Relaxed crystal structures

LiTeOF5 (C2/m), relaxed in r2SCAN+D4:
{"group": "C2/m", "cell": {"a": 4.973, "b": 8.593, "c": 9.216, "beta": 98.63}, "sites": [["Li", "4g", 0, 0.3443, 0], ["Te", "4i", 0.1169, 0, 0.2458], ["O", "4i", 0.3607, 0, 0.1207], ["F", "8j", 0.9002, 0.1569, 0.1314], ["F", "4i", 0.8342, 0, 0.3538], ["F", "8j", 0.2747, 0.1547, 0.368]]}

LiTeF5 (P4/n), relaxed in r2SCAN+D4:
{"group": "P4/n", "origin": 2, "cell": {"a": 6.205, "c": 4.919}, "sites": [["Li", "2a", 0.25, 0.75, 0], ["Te", "2c", 0.25, 0.25, 0.3314], ["F", "2c", 0.25, 0.25, 0.9491], ["F", "8g", 0.3554, 0.5476, 0.2549]]}

PTeO4F (P4/n), relaxed in r2SCAN+D4:
{"group": "P4/n", "origin": 2, "cell": {"a": 6.32, "c": 4.866}, "sites": [["P", "2a", 0.25, 0.75, 0], ["Te", "2c", 0.25, 0.25, 0.2423], ["F", "2c", 0.25, 0.25, 0.8549], ["O", "8g", 0.3165, 0.5666, 0.1889]]}

LiCd2Te2F13 (P1), relaxed in r2SCAN+D4:
{"group": "P1", "cell": {"a": 5.675, "b": 5.659, "c": 8.927, "alpha": 92.92, "beta": 74.92, "gamma": 72.89}, "sites": [["Cd", "1a", 0.92, 0.316, 0.863], ["Li", "1a", 0.484, 0.9354, 0.9436], ["Cd", "1a", 0.3668, 0.4216, 0.1479], ["Te", "1a", 0.908, 0.0125, 0.3757], ["Te", "1a", 0.3944, 0.662, 0.6411], ["F", "1a", 0.0377, 0.8717, 0.1637], ["F", "1a", 0.1821, 0.1768, 0.3037], ["F", "1a", 0.6731, 0.2816, 0.302], ["F", "1a", 0.1856, 0.6836, 0.3763], ["F", "1a", 0.6766, 0.8182, 0.3735], ["F", "1a", 0.2062, 0.2496, 0.987], ["F", "1a", 0.6873, 0.1101, 0.9915], ["F", "1a", 0.6022, 0.63, 0.0166], ["F", "1a", 0.2358, 0.7286, 0.8591], ["F", "1a", 0.1381, 0.4732, 0.6662], ["F", "1a", 0.6366, 0.3746, 0.7034], ["F", "1a", 0.1173, 0.9866, 0.6572], ["F", "1a", 0.5896, 0.8628, 0.709]]}

LiCd2Te2F13 (C2), relaxed in r2SCAN+D4:
{"group": "C2", "cell": {"a": 9.631, "b": 6.803, "c": 9.278, "beta": 121.06}, "sites": [["Li", "2a", 0, 0, 0], ["Cd", "4c", 0.1217, 0.707, 0.8602], ["Te", "4c", 0.126, 0.2247, 0.3779], ["F", "2a", 0, 0.7088, 0], ["F", "4c", 0.0239, 0.2527, 0.143], ["F", "4c", 0.0872, 0.5173, 0.353], ["F", "4c", 0.096, 0.206, 0.6749], ["F", "4c", 0.1027, 0.9409, 0.3077], ["F", "4c", 0.1819, 0.7549, 0.6599], ["F", "4c", 0.2034, 0.978, 0.0148]]}

PTeO4F (P-1), relaxed in r2SCAN+D4:
{"group": "P-1", "cell": {"a": 6.343, "b": 6.353, "c": 4.874, "alpha": 90.99, "beta": 75.98, "gamma": 90.12}, "sites": [["P", "2i", 0.2496, 0.7476, -0.0003], ["Te", "2i", 0.2076, 0.2509, 0.2477], ["F", "2i", 0.2832, 0.2404, 0.849], ["O", "2i", 0.2786, 0.5648, 0.1895], ["O", "2i", 0.1526, 0.9319, 0.2003], ["O", "2i", 0.903, 0.3155, 0.1882], ["O", "2i", 0.5325, 0.1904, 0.1978]]}

Hf(TeO3)F2 (P-1), relaxed in r2SCAN+D4:
{"group": "P-1", "cell": {"a": 5.86, "b": 6.586, "c": 5.092, "alpha": 117.18, "beta": 90.13, "gamma": 98.38}, "sites": [["Hf", "2i", 0.1032, 0.7222, 0.8818], ["Te", "2i", 0.3889, 0.246, 0.549], ["O", "2i", 0.2791, 0.9323, 0.3011], ["O", "2i", 0.1092, 0.348, 0.4892], ["O", "2i", 0.5717, 0.2889, 0.2664], ["F", "2i", 0.1532, 0.0596, 0.89], ["F", "2i", 0.1883, 0.4953, 1.0631]]}

LiAgTe2F10 (C2/c), relaxed in r2SCAN+D4:
{"group": "C2/c", "cell": {"a": 12.215, "b": 9.485, "c": 9.042, "beta": 131.54}, "sites": [["Li", "4e", 0, 0.156, 0.25], ["Ag", "4e", 0, 0.7848, 0.25], ["Te", "8f", 0.2255, 0.4286, 0.2325], ["F", "8f", 0.0546, 0.4217, 0.9442], ["F", "8f", 0.0789, 0.1327, 0.5202], ["F", "8f", 0.1338, 0.3031, 0.2949], ["F", "8f", 0.159, 0.0108, 0.8451], ["F", "8f", 0.25, 0.2485, 0.8427]]}

Li3AgTe4F20 (I-4), relaxed in r2SCAN+D4:
{"group": "I-4", "cell": {"a": 8.764, "c": 10.17}, "sites": [["Li", "2a", 0, 0, 0], ["Li", "4f", 0, 0.5, 0.0197], ["Ag", "2b", 0, 0, 0.5], ["Te", "8g", 0.2405, 0.2488, 0.8268], ["F", "8g", 0.0466, 0.8381, 0.6813], ["F", "8g", 0.0499, 0.3526, 0.8837], ["F", "8g", 0.0514, 0.8358, 0.1022], ["F", "8g", 0.0516, 0.3412, 0.3535], ["F", "8g", 0.2179, 0.7765, 0.4917]]}

LiAgTe2F10 (P-1), relaxed in HSE06+D3:
{"group": "P-1", "cell": {"a": 12.73, "b": 6.265, "c": 8.329, "alpha": 89.54, "beta": 39.31, "gamma": 90.44}, "sites": [["Ag", "2i", 0.8881, 0.2451, 0.021], ["Li", "2i", 0.3739, 0.2416, 0.9868], ["Te", "2i", 0.9458, 0.2665, 0.3755], ["Te", "2i", 0.4577, 0.2456, 0.314], ["F", "2i", 0.1009, 0.2889, 0.0211], ["F", "2i", 0.813, 0.4061, 0.3649], ["F", "2i", 0.1474, 0.1433, 0.2363], ["F", "2i", 0.0407, 0.5537, 0.3012], ["F", "2i", 0.9021, 0.994, 0.3103], ["F", "2i", 0.652, 0.2382, 0.9617], ["F", "2i", 0.6124, 0.1466, 0.2977], ["F", "2i", 0.3703, 0.3307, 0.204], ["F", "2i", 0.5514, 0.5369, 0.2389], ["F", "2i", 0.4508, 0.9467, 0.248]]}

LiAgTe2F10 (P-1), relaxed in r2SCAN+D4:
{"group": "P-1", "cell": {"a": 11.955, "b": 5.914, "c": 8.237, "alpha": 88.67, "beta": 42.85, "gamma": 89.54}, "sites": [["Ag", "2i", 0.8948, 0.2453, 0.0049], ["Li", "2i", 0.3574, 0.2456, 1.0035], ["Te", "2i", 0.9235, 0.266, 0.3986], ["Te", "2i", 0.4685, 0.232, 0.3091], ["F", "2i", 0.0761, 0.2906, 0.0579], ["F", "2i", 0.7913, 0.4202, 0.3694], ["F", "2i", 0.1297, 0.1327, 0.2703], ["F", "2i", 0.0247, 0.568, 0.3247], ["F", "2i", 0.8788, 0.9804, 0.3271], ["F", "2i", 0.6542, 0.2218, 0.9743], ["F", "2i", 0.6326, 0.0882, 0.2838], ["F", "2i", 0.3712, 0.3495, 0.205], ["F", "2i", 0.5798, 0.5308, 0.2279], ["F", "2i", 0.4462, 0.9255, 0.2402]]}

LiAgTe2F10 (P2/c), relaxed in r2SCAN+D4:
{"group": "P2/c", "cell": {"a": 10.433, "b": 4.34, "c": 9.026, "beta": 95.38}, "sites": [["Ag", "2e", 0, 0.0355, 0.25], ["Li", "2f", 0.5, 0.2172, 0.25], ["Te", "4g", 0.7371, 0.6366, 0.0362], ["F", "4g", 0.7314, -0.0094, 0.1574], ["F", "4g", 0.8664, 0.5311, 0.2048], ["F", "4g", 0.5967, 0.5299, 0.1605], ["F", "4g", 0.8766, 0.8918, 0.9646], ["F", "4g", 0.6107, 0.8977, 0.9147]]}

LiAgTe2F10 (C2), relaxed in r2SCAN+D4:
{"group": "C2", "cell": {"a": 10.706, "b": 9.08, "c": 4.416, "beta": 101.65}, "sites": [["Li", "2a", 0, 0, 0], ["Ag", "2a", 0, 0.5949, 0], ["Te", "4c", 0.2434, 0.2664, 0.2901], ["F", "4c", 0.106, 0.121, 0.2983], ["F", "4c", 0.1062, 0.8611, 0.8491], ["F", "4c", 0.1274, 0.3736, 0.965], ["F", "4c", 0.1311, 0.6126, 0.5353], ["F", "4c", 0.2477, 0.6533, 0.0654]]}
